Relaxed structures from a DFT study of these cases:
- an O vacancy with added H near the interface of amorphous HfO2 on amorphous InGaZnO4
- an O vacancy near the interface of amorphous HfO2 on amorphous InGaZnO4

They can include metastable forms and reference structures, such as a clean host or a free molecule. Learned potentials proposed many of the starting structures, and made any amorphous part.

A periodic cell (Ga20HHf40In20O159Zn20, charge +3), relaxed in r2SCAN:
260
Lattice="11 0 0 0 11 0 0 0 26.3517" pbc="T T T"
O 7.941 1.064 0.066
O 6.11 8.395 0.088
In 1.747 9.294 0.292
O 5.213 0.094 0.499
O 4.412 5.737 0.453
Ga 0.82 4.343 0.727
O 3.487 8.274 0.706
O 10.296 5.553 0.787
Zn 5.259 2.046 1.047
In 9.597 2.123 0.981
O 0.236 7.915 1.114
O 7.631 9.791 1.519
Zn 7.004 7.513 1.605
O 7.19 5.439 1.663
In 1.885 1.037 1.938
In 4.879 9.589 1.88
In 9.7 9.555 1.886
O 0.754 10.273 1.867
O 0.721 2.835 1.983
O 1.833 5.383 1.957
Zn 7.295 0.601 2.095
O 3.654 2.159 2.197
Ga 9.001 5.499 2.213
In 3.663 6.607 2.267
O 8.813 7.462 2.281
O 6.644 2.413 2.402
Ga 0.689 6.789 2.51
O 9.291 0.781 2.644
O 9.214 3.648 2.668
O 5.401 7.755 2.784
O 3.217 10.456 2.848
Zn 2.939 3.784 2.866
Zn 6.229 4.222 2.899
O 2.021 7.841 3.143
O 4.521 4.872 3.426
O 5.859 10.868 3.422
O 10.465 5.922 3.604
Ga 1.627 9.627 3.593
Zn 4.25 0.965 3.727
In 0.104 3.847 3.812
Zn 8.128 2.472 3.924
O 10.373 9.265 3.937
O 1.23 0.627 4.087
O 7.693 5.978 4.524
In 9.144 7.594 4.515
In 10.187 0.372 4.586
O 2.006 4.042 4.555
In 5.845 7.21 4.759
O 3.734 6.84 4.912
Ga 6.837 10.394 4.878
O 7.332 8.673 4.987
O 6.737 3.29 5.074
O 8.155 0.716 5.221
O 10.191 2.61 5.183
O 3.744 1.765 5.392
O 2.087 9.439 5.445
In 3.709 4.806 5.489
Ga 7.275 4.824 5.91
In 2.035 0.639 6.072
Zn 5.402 2.189 6.138
Ga 3.047 8.014 6.106
O 5.67 5.653 6.323
O 5.971 0.103 6.365
O 10.96 10.734 6.446
O 9.95 7.494 6.463
O 4.772 8.514 6.734
Zn 0.429 8.784 6.667
Ga 10.653 3.007 6.927
Ga 7.706 0.99 7.087
O 0.125 4.728 7.312
O 1.854 7.387 7.338
O 8.361 4.869 7.4
O 3.362 4.404 7.494
Ga 9.807 6.033 7.518
Ga 4.869 10.178 7.521
O 1.017 1.893 7.606
Zn 5.614 7.022 7.717
O 3.142 10.788 7.71
O 6.457 2.25 7.767
O 9.197 2.153 7.759
Zn 1.8 5.547 7.94
O 8.412 10.563 8.007
In 10.365 0.332 8.365
O 0.619 9.52 8.731
O 7.183 7.312 8.751
In 7.864 3.431 8.95
Zn 2.128 2.2 9.115
Ga 4.309 4.514 9.124
O 5.693 10.481 9.137
O 4.551 6.417 9.214
Ga 2.361 10.008 9.225
O 10.267 6.524 9.282
In 7.549 9.234 9.296
Zn 5.507 1.458 9.548
O 3.951 2.736 9.652
Ga 10.859 8.229 9.811
O 6.152 4.455 9.882
O 2.401 5.409 9.922
O 3.643 8.902 9.918
O 2.245 0.469 10.302
O 10.098 0.805 10.323
O 7.23 1.938 10.36
Ga 3.199 7.128 10.408
O 9.337 8.964 10.509
In 6.309 6.534 10.574
O 9.068 3.91 10.688
Ga 9.65 5.648 10.806
O 1.351 7.793 10.837
O 1.352 2.757 10.894
Ga 4.878 9.94 11.026
O 6.474 8.854 11.145
Ga 1.669 4.485 11.341
Zn 0.663 0.718 11.417
In 8.427 0.697 11.484
O 4.996 0.776 11.454
O 8.186 6.429 11.552
In 3.327 1.983 11.709
Zn 6.721 3.344 11.677
O 4.467 6.739 11.858
O 0.082 5.236 11.973
O 3.199 4.073 12.339
In 8.479 8.367 12.42
In 9.765 3.295 12.639
Ga 0.992 8.258 12.586
O 4.072 9.457 12.655
O 0.9 10.064 12.678
O 6.171 4.705 12.883
O 10.634 1.455 12.988
O 7.769 2.106 13.019
Ga 4.415 5.246 12.995
O 8.524 10.361 13.025
O 10.371 7.618 13.264
Zn 5.379 8.286 13.309
O 1.979 7.018 13.532
O 2.49 1.321 13.56
Zn 2.752 10.392 13.632
Zn 10.292 10.517 13.719
Zn 7.492 5.877 13.778
O 7.085 7.729 13.795
O 9.155 4.793 13.928
O 0.674 3.83 14.094
Hf 0.198 5.836 14.148
O 5.007 2.637 14.329
H 4.112 2.249 14.352
Hf 6.696 1.368 14.621
Hf 0.871 1.958 14.65
O 4.301 5.597 14.841
O 2.132 9.295 15.156
Hf 3.02 7.369 15.295
O 4.806 8.338 15.289
O 10.965 0.004 15.488
O 5.138 0.182 15.566
O 9.875 2.372 15.568
O 7.726 0.04 15.746
O 7.176 2.91 15.735
O 1.634 5.897 15.706
Hf 5.48 4.197 15.833
O 7.155 5.499 15.806
O 10.118 5.998 15.872
Hf 9.023 4.229 16.016
O 2.038 1.822 16.292
Hf 5.984 9.263 16.552
Hf 9.311 0.805 16.669
Hf 1.085 9.718 16.837
O 4.209 3.078 16.906
O 7.695 8.197 16.854
Hf 4.046 0.855 17.124
O 2.432 7.878 17.244
O 10.772 8.198 17.234
O 0.023 4.1 17.302
Hf 0.54 6.26 17.363
Hf 7.072 6.324 17.722
Hf 1.883 3.226 17.777
O 8.549 4.728 17.849
O 5.764 4.743 17.92
O 5.381 7.59 17.864
O 10.423 10.603 17.912
O 4.807 10.014 18.015
O 2.376 10.704 18.039
O 5.743 1.345 18.162
O 9.206 1.95 18.317
Hf 9.064 8.806 18.273
O 2.09 5.164 18.49
O 7.953 10.512 18.589
O 3.295 2.091 18.796
Hf 3.636 8.323 18.888
Hf 5.18 3.119 19.034
O 0.777 2.26 19.079
Hf 10.033 3.743 19.172
O 10.659 6.034 19.241
O 8.227 7.179 19.186
O 1.566 7.983 19.677
Hf 9.778 0.508 19.762
Hf 6.459 0.408 19.953
Hf 2.617 0.666 20.051
O 9.868 9.167 20.093
O 6.849 2.509 20.165
O 3.85 6.774 20.167
O 8.634 4.66 20.338
Hf 1.574 5.988 20.327
O 3.394 9.765 20.449
O 0.67 0.079 20.645
O 4.655 1.187 20.609
O 4.429 3.894 20.741
O 9.752 2.298 20.811
O 0.464 4.267 20.804
Hf 9.303 6.466 20.879
O 8.212 0.266 21.052
Hf 0.626 9.066 21.178
O 6.089 9.878 21.416
O 2.357 2.069 21.522
O 0.139 7.045 21.72
Hf 7.684 3.551 21.753
Hf 4.502 5.671 21.818
Hf 0.46 2.532 21.895
O 8.069 7.741 21.851
O 6.5 5.243 22.052
O 2.422 5.838 22.145
Hf 4.244 9.33 22.346
Hf 4.239 2.342 22.396
Hf 8.011 9.696 22.396
O 2.163 8.702 22.537
O 8.89 5.4 22.742
O 10.134 9.502 22.657
O 4.037 0.237 22.902
O 6.258 2.488 22.903
O 5.059 7.436 22.852
O 8.833 2.827 23.3
O 4.123 4.253 23.269
O 0.571 0.903 23.457
Hf 7.247 6.684 23.466
Hf 1.532 7.007 23.528
O 0.498 3.514 23.597
O 8.533 0.063 24.033
O 7.215 8.739 24.046
O 3.321 2.112 24.371
Hf 9.682 4.43 24.415
Hf 10.437 10.467 24.438
O 4.022 9.27 24.536
O 6.136 0.347 24.594
Hf 7.404 1.982 24.59
O 0.07 6.065 24.57
O 2.971 6.384 24.725
O 5.855 5.884 24.796
O 0.651 8.656 24.907
Hf 4.149 0.258 24.979
Hf 1.221 2.055 25.019
O 8.511 6.355 25.103
Hf 3.966 4.353 25.264
Hf 4.6 7.446 25.401
O 8.166 3.664 25.569
O 5.532 3.13 25.81
Hf 7.292 10.027 25.779
O 10.707 3.284 25.928
Hf 10.135 7.29 25.866
O 9.303 9.243 25.901
O 10.855 0.773 25.976
O 2.229 3.709 26.041
O 2.404 0.365 26.153
Zn 6.767 4.842 26.232

A periodic cell (Ga20HHf40In20O159Zn20, charge +1), relaxed in r2SCAN:
260
Lattice="11 0 0 0 11 0 0 0 26.3517" pbc="T T T"
O 7.908 1.039 0.049
O 6.077 8.38 0.093
In 1.736 9.291 0.296
O 5.195 0.068 0.461
O 4.386 5.707 0.463
Ga 0.83 4.324 0.746
O 3.462 8.259 0.69
In 9.559 2.117 0.946
O 10.328 5.559 0.858
Zn 5.229 2.004 1.028
O 0.22 7.926 1.137
O 7.605 9.781 1.531
Zn 6.96 7.458 1.594
O 7.166 5.399 1.671
In 4.856 9.564 1.838
In 1.862 1.034 1.928
In 9.677 9.555 1.878
O 0.73 10.278 1.867
O 0.718 2.825 2
O 1.817 5.362 1.998
Zn 7.267 0.596 2.073
O 3.639 2.144 2.203
Ga 8.973 5.49 2.232
In 3.626 6.589 2.241
O 6.636 2.412 2.346
O 8.78 7.446 2.261
Ga 0.652 6.772 2.517
O 9.263 0.807 2.648
O 9.211 3.643 2.649
O 5.354 7.739 2.781
O 3.19 10.437 2.817
Zn 2.949 3.763 2.918
Zn 6.184 4.193 2.925
O 1.987 7.832 3.149
O 5.822 10.858 3.392
O 4.493 4.882 3.469
O 10.432 5.92 3.635
Ga 1.613 9.622 3.594
Zn 4.201 0.921 3.721
In 0.086 3.841 3.814
Zn 8.146 2.435 3.875
O 10.312 9.272 3.932
O 1.206 0.614 4.096
O 7.618 5.988 4.457
In 9.091 7.595 4.506
In 10.173 0.356 4.611
O 1.98 3.996 4.588
In 5.755 7.186 4.757
Ga 6.808 10.366 4.834
O 6.722 3.277 4.978
O 3.645 6.815 4.953
O 7.264 8.641 4.974
O 8.133 0.671 5.197
O 10.151 2.61 5.174
O 3.701 1.739 5.381
O 2.09 9.464 5.439
In 3.613 4.807 5.584
Ga 7.234 4.818 5.825
Zn 5.397 2.159 6.027
In 1.997 0.626 6.098
Ga 2.974 8.013 6.128
O 5.94 0.071 6.316
O 5.614 5.596 6.311
O 9.889 7.515 6.445
O 10.954 10.725 6.498
O 4.726 8.467 6.723
Zn 0.35 8.793 6.775
Ga 10.564 3.057 6.93
Ga 7.698 0.943 7.064
O 0.088 4.776 7.276
O 8.336 4.874 7.275
O 1.781 7.452 7.385
Ga 9.759 6.067 7.53
Ga 4.856 10.136 7.483
O 0.942 1.924 7.594
O 3.234 4.514 7.613
O 9.145 2.109 7.702
O 6.415 2.233 7.654
Zn 5.548 6.963 7.716
O 3.145 10.799 7.742
O 8.45 10.54 7.99
Zn 1.68 5.639 8.099
In 10.349 0.386 8.439
O 7.2 7.272 8.647
In 7.722 3.457 8.821
O 0.602 9.567 8.848
O 5.745 10.393 9.049
Zn 2.015 2.353 9.074
O 10.36 6.675 9.236
Ga 4.16 4.542 9.301
O 4.521 6.436 9.274
In 7.6 9.188 9.256
Ga 2.364 10.055 9.265
Zn 5.483 1.395 9.43
O 3.896 2.667 9.512
O 9.367 4.046 9.886
O 3.628 8.909 9.937
O 6.103 4.455 10.03
Ga 10.954 8.286 10.034
O 2.365 5.489 10.097
O 7.176 1.905 10.2
O 2.055 0.479 10.364
O 10.05 0.908 10.432
In 6.321 6.601 10.499
O 9.315 8.928 10.539
Ga 9.608 5.681 10.63
Ga 3.161 7.178 10.566
O 1.301 2.932 10.817
Ga 4.936 9.857 11
O 1.408 7.925 11.133
O 6.487 8.764 11.068
O 5 0.676 11.277
In 3.328 1.861 11.523
In 10.254 2.888 11.482
O 8.141 6.305 11.518
Zn 0.546 0.177 11.572
In 8.176 0.743 11.575
Zn 6.875 3.422 11.655
Ga 1.741 4.545 11.654
O 10.896 5.093 11.812
O 4.567 6.694 11.921
O 3.525 3.952 11.968
O 8.422 2.625 12.425
In 8.614 8.417 12.498
O 4.166 9.39 12.66
O 0.182 9.838 12.817
Ga 4.493 5.126 12.914
O 10.865 1.456 12.996
Ga 1.005 8.231 13.05
O 8.341 10.401 13.038
O 6.143 4.311 13.278
O 10.319 7.355 13.258
Zn 5.441 8.168 13.323
O 2.754 1.251 13.411
Zn 7.541 5.77 13.547
O 1.934 6.515 13.469
O 1.234 3.949 13.551
O 7.165 7.597 13.732
Hf 10.986 5.59 13.947
Zn 3.45 10.529 13.937
O 9.103 4.818 14.019
Zn 9.981 10.908 14.098
Hf 1.201 2.121 14.318
O 4.231 5.286 14.712
O 1.724 8.568 14.824
Hf 3.016 6.965 15.246
O 4.758 7.98 15.207
O 0.716 0.208 15.455
O 10.384 2.75 15.513
Hf 5.632 3.96 15.53
H 4.706 2.042 15.647
O 9.129 0.27 15.821
O 3.373 10.4 15.803
O 7.351 2.775 15.851
Hf 8.978 4.134 15.913
O 10.504 5.736 15.92
O 6.979 5.349 16.026
O 6.074 10.802 16.14
O 2.106 5.435 16.202
O 1.898 2.291 16.268
Hf 1.405 9.635 16.578
Hf 5.831 8.83 16.657
Hf 7.624 0.966 16.782
O 7.661 8.161 16.86
Hf 10.976 1.446 16.984
Hf 4.227 0.588 17.121
O 10.859 8.161 17.125
O 4.598 4.03 17.219
O 2.528 7.852 17.188
Hf 2.489 3.819 17.44
Hf 0.682 6.313 17.475
O 0.45 4.073 17.753
O 8.732 4.724 17.82
O 10.663 10.56 17.873
Hf 7.095 6.131 17.98
O 5.286 7.389 17.995
O 5.944 1.456 18.13
O 9.229 1.966 18.077
Hf 9.191 8.87 18.057
O 2.435 10.696 18.069
O 4.944 9.938 18.34
O 3.385 2.184 18.479
O 7.985 10.608 18.483
O 2.397 5.394 18.819
O 0.647 1.752 18.95
Hf 3.611 8.355 19.038
O 8.349 7.264 19.128
Hf 5.247 3.172 19.192
Hf 10.057 3.737 19.187
O 6.184 4.929 19.184
O 10.687 6.028 19.285
Hf 9.845 0.436 19.643
O 1.646 7.852 19.723
Hf 2.466 0.817 19.854
Hf 6.411 0.318 19.973
O 9.979 9.163 19.954
O 6.883 2.399 20.265
O 8.708 4.707 20.402
O 4.594 1.257 20.477
Hf 1.411 5.815 20.475
O 3.052 9.895 20.515
O 9.702 2.233 20.712
O 4.267 7.473 20.687
O 0.588 0.134 20.82
O 4.316 3.894 20.839
O 0.47 4.066 20.795
Hf 9.273 6.568 20.87
O 8.213 0.135 20.964
Hf 0.745 9.092 21.109
O 6.026 9.886 21.448
O 2.286 2.097 21.471
Hf 7.656 3.566 21.725
Hf 4.573 5.713 21.83
O 0.109 7.053 21.76
O 7.977 7.752 21.842
Hf 0.358 2.292 21.921
O 6.509 5.24 22.144
O 2.492 5.93 22.142
Hf 4.176 9.234 22.281
Hf 4.167 2.336 22.373
Hf 8.01 9.699 22.397
O 2.112 8.695 22.607
O 10.11 9.485 22.635
O 4.033 0.208 22.846
O 8.905 5.47 22.8
O 6.211 2.483 22.907
O 5.077 7.392 23.132
O 8.819 2.808 23.226
O 4.125 4.282 23.298
O 0.592 0.825 23.492
Hf 7.257 6.684 23.547
O 0.45 3.415 23.573
Hf 1.504 7.012 23.565
O 8.538 0.076 24.018
O 7.287 8.726 24.093
O 3.279 2.091 24.333
Hf 9.695 4.391 24.366
Hf 10.421 10.412 24.431
Hf 7.379 1.943 24.539
O 3.975 9.255 24.513
O 6.13 0.3 24.561
O 0.057 6.022 24.604
O 2.921 6.369 24.773
Hf 4.132 0.226 24.906
O 5.887 5.817 24.87
O 0.625 8.616 24.926
Hf 1.211 2.039 25.036
O 8.493 6.33 25.197
Hf 3.98 4.331 25.278
Hf 4.595 7.411 25.349
O 8.188 3.603 25.529
O 5.529 3.075 25.793
Hf 7.272 10.009 25.788
O 10.712 3.296 25.943
Hf 10.123 7.255 25.904
O 9.3 9.235 25.929
O 10.818 0.767 25.969
O 2.388 0.357 26.133
O 2.234 3.672 26.058
Zn 6.802 4.761 26.25

A periodic cell (Ga20HHf40In20O159Zn20, charge +2, net moment 1 μB), relaxed in r2SCAN:
260
Lattice="11 0 0 0 11 0 0 0 26.3517" pbc="T T T"
O 7.922 1.076 0.051
O 6.07 8.41 0.101
In 1.722 9.325 0.306
O 4.375 5.738 0.446
O 5.205 0.1 0.474
O 3.452 8.293 0.682
Ga 0.814 4.331 0.751
O 10.325 5.572 0.839
Zn 5.217 2.028 1.042
In 9.598 2.091 0.966
O 0.197 7.94 1.164
O 7.616 9.804 1.534
O 7.167 5.414 1.616
Zn 6.93 7.456 1.592
In 4.869 9.584 1.842
In 1.879 1.057 1.942
In 9.672 9.53 1.904
O 0.733 10.29 1.904
O 0.688 2.818 1.993
O 1.794 5.361 2.032
Zn 7.263 0.616 2.088
O 3.638 2.19 2.245
Ga 8.97 5.493 2.199
In 3.605 6.609 2.198
O 8.737 7.432 2.297
O 6.601 2.427 2.404
O 9.198 3.66 2.636
Ga 0.645 6.796 2.554
O 9.243 0.838 2.686
Zn 6.158 4.237 2.83
O 5.319 7.744 2.791
O 3.219 10.485 2.814
Zn 2.979 3.817 2.97
O 2.006 7.844 3.161
O 5.835 10.864 3.416
O 4.525 4.944 3.488
O 10.416 5.925 3.645
Ga 1.682 9.648 3.594
Zn 4.237 0.971 3.746
In 0.071 3.845 3.804
Zn 8.147 2.446 3.882
O 10.239 9.246 3.959
O 1.214 0.615 4.114
O 7.531 5.914 4.477
In 9.014 7.561 4.523
In 10.178 0.329 4.609
O 1.964 3.965 4.625
In 5.669 7.067 4.745
Ga 6.788 10.298 4.856
O 7.167 8.552 5.006
O 6.788 3.131 5.133
O 3.58 6.732 5.057
O 8.151 0.555 5.242
O 10.116 2.613 5.157
O 3.716 1.77 5.437
O 2.177 9.489 5.422
In 3.534 4.737 5.717
Ga 7.181 4.75 5.854
In 2.023 0.595 6.11
Zn 5.436 2.067 6.104
Ga 2.946 8.008 6.162
O 5.929 0.013 6.35
O 5.532 5.456 6.389
O 9.817 7.494 6.472
O 10.982 10.693 6.496
O 4.688 8.397 6.811
Zn 0.277 8.768 6.801
Ga 10.546 3.058 6.903
Ga 7.745 0.868 7.074
O 0.067 4.769 7.325
O 8.308 4.857 7.29
O 1.71 7.472 7.385
Ga 4.84 10.08 7.523
O 0.946 1.931 7.553
Ga 9.724 6.05 7.562
O 9.163 2.082 7.713
O 6.455 2.109 7.781
O 3.09 4.447 7.799
Zn 5.481 6.867 7.767
O 3.141 10.777 7.799
O 8.502 10.52 8.066
Zn 1.612 5.735 8.222
In 10.423 0.386 8.425
Zn 2.173 2.838 8.67
O 7.158 7.213 8.661
In 7.752 3.44 8.812
O 0.578 9.536 8.854
O 5.784 10.346 9.062
In 7.612 9.118 9.241
O 10.31 6.679 9.289
Ga 2.343 10.011 9.304
Zn 5.566 1.34 9.442
O 3.985 2.59 9.421
O 4.504 6.323 9.376
Ga 4.279 4.456 9.545
O 9.384 4.02 9.876
O 3.658 8.865 9.919
O 6.197 4.423 10.071
Ga 10.923 8.292 10.072
O 2.143 5.718 10.169
O 10.079 0.849 10.431
O 7.234 1.928 10.357
O 2.015 0.267 10.559
O 1.414 2.981 10.592
In 6.33 6.614 10.551
O 9.289 8.958 10.591
Ga 9.591 5.642 10.679
Ga 3.14 7.222 10.66
Ga 4.958 9.847 10.978
O 6.505 8.753 11.08
O 4.985 0.681 11.216
O 1.384 8.105 11.212
In 3.225 1.815 11.338
In 10.391 2.807 11.317
In 8.264 0.585 11.536
O 3.656 4.064 11.624
Ga 1.75 4.561 11.587
O 8.135 6.278 11.558
Zn 0.506 0.007 11.667
Zn 6.854 3.412 11.702
O 10.865 4.958 11.825
O 4.569 6.736 11.979
O 8.476 2.579 12.313
In 8.684 8.434 12.581
O 4.23 9.434 12.66
O 10.89 1.459 12.942
Ga 4.488 5.109 12.876
O 10.897 9.732 12.904
Ga 0.934 8.204 13.1
O 8.227 10.414 13.12
O 10.317 7.211 13.242
O 2.826 1.317 13.327
O 6.146 4.302 13.265
Zn 5.483 8.192 13.331
O 1.392 3.908 13.44
O 1.911 6.489 13.452
Zn 7.577 5.786 13.611
O 7.202 7.612 13.769
Hf 0.022 5.472 13.94
Zn 3.568 10.628 13.908
O 9.093 4.722 13.995
Zn 9.919 10.939 14.153
Hf 1.263 2.099 14.284
O 4.193 5.231 14.661
O 1.715 8.566 14.798
Hf 3.005 6.959 15.214
O 4.755 7.953 15.189
O 0.73 0.222 15.409
O 10.446 2.79 15.436
Hf 5.623 3.961 15.527
H 4.721 2.043 15.636
O 9.153 0.358 15.843
O 7.347 2.777 15.831
O 3.377 10.426 15.76
Hf 8.989 4.111 15.926
O 10.476 5.73 15.884
O 6.98 5.354 15.998
O 6.08 10.805 16.122
O 1.925 2.295 16.228
O 2.074 5.426 16.154
Hf 5.825 8.826 16.636
Hf 1.407 9.645 16.56
Hf 7.598 0.981 16.79
O 7.663 8.181 16.849
Hf 10.976 1.47 16.945
Hf 4.224 0.586 17.113
O 10.852 8.167 17.099
O 4.587 4.046 17.204
O 2.521 7.855 17.151
Hf 2.482 3.821 17.423
Hf 0.664 6.313 17.443
O 0.433 4.063 17.711
O 8.728 4.748 17.809
O 10.677 10.572 17.833
O 9.239 2.014 18.031
Hf 7.099 6.144 17.963
O 5.285 7.391 17.973
Hf 9.195 8.879 18.048
O 2.446 10.694 18.047
O 5.943 1.467 18.124
O 4.94 9.936 18.305
O 3.384 2.193 18.461
O 8.001 10.636 18.473
O 2.373 5.409 18.776
O 0.666 1.746 18.906
Hf 3.61 8.364 19.021
O 8.35 7.279 19.117
Hf 5.243 3.187 19.19
Hf 10.059 3.754 19.178
O 6.188 4.935 19.158
O 10.688 6.034 19.26
Hf 9.866 0.449 19.617
O 1.649 7.87 19.704
Hf 2.467 0.833 19.844
O 9.988 9.188 19.933
Hf 6.428 0.347 19.981
O 6.888 2.423 20.26
O 8.71 4.72 20.388
O 4.6 1.282 20.469
Hf 1.413 5.833 20.453
O 3.059 9.913 20.501
O 9.725 2.24 20.669
O 4.267 7.482 20.664
O 0.594 0.149 20.805
O 4.314 3.92 20.829
O 0.477 4.08 20.778
Hf 9.272 6.581 20.859
O 8.232 0.153 20.957
Hf 0.751 9.107 21.096
O 6.035 9.914 21.442
O 2.284 2.107 21.463
Hf 7.653 3.598 21.723
O 0.111 7.068 21.735
Hf 4.57 5.74 21.831
O 7.986 7.772 21.834
Hf 0.353 2.308 21.92
O 6.507 5.268 22.134
O 2.487 5.946 22.125
Hf 4.179 9.268 22.274
Hf 4.166 2.36 22.369
Hf 8.019 9.715 22.39
O 2.114 8.717 22.597
O 10.12 9.494 22.628
O 4.046 0.239 22.846
O 8.901 5.48 22.783
O 6.225 2.504 22.907
O 5.069 7.428 23.117
O 8.866 2.805 23.173
O 4.126 4.299 23.292
O 0.593 0.841 23.49
Hf 7.261 6.71 23.541
Hf 1.508 7.03 23.549
O 0.471 3.435 23.569
O 8.554 0.093 24.014
O 7.285 8.753 24.088
O 3.277 2.114 24.333
Hf 9.71 4.403 24.339
Hf 10.434 10.418 24.426
Hf 7.425 1.936 24.504
O 3.979 9.29 24.506
O 6.142 0.323 24.569
O 0.062 6.039 24.585
O 2.923 6.396 24.759
Hf 4.145 0.256 24.912
O 5.883 5.86 24.855
O 0.636 8.631 24.932
Hf 1.214 2.052 25.036
O 8.502 6.371 25.179
Hf 3.958 4.356 25.273
Hf 4.592 7.446 25.334
O 8.159 3.64 25.436
O 5.492 3.122 25.83
Hf 7.284 10.028 25.795
O 10.692 3.297 25.936
Hf 10.134 7.269 25.892
O 9.304 9.247 25.926
O 10.838 0.759 25.973
O 2.217 3.695 26.062
O 2.402 0.386 26.15
Zn 6.787 4.764 26.203
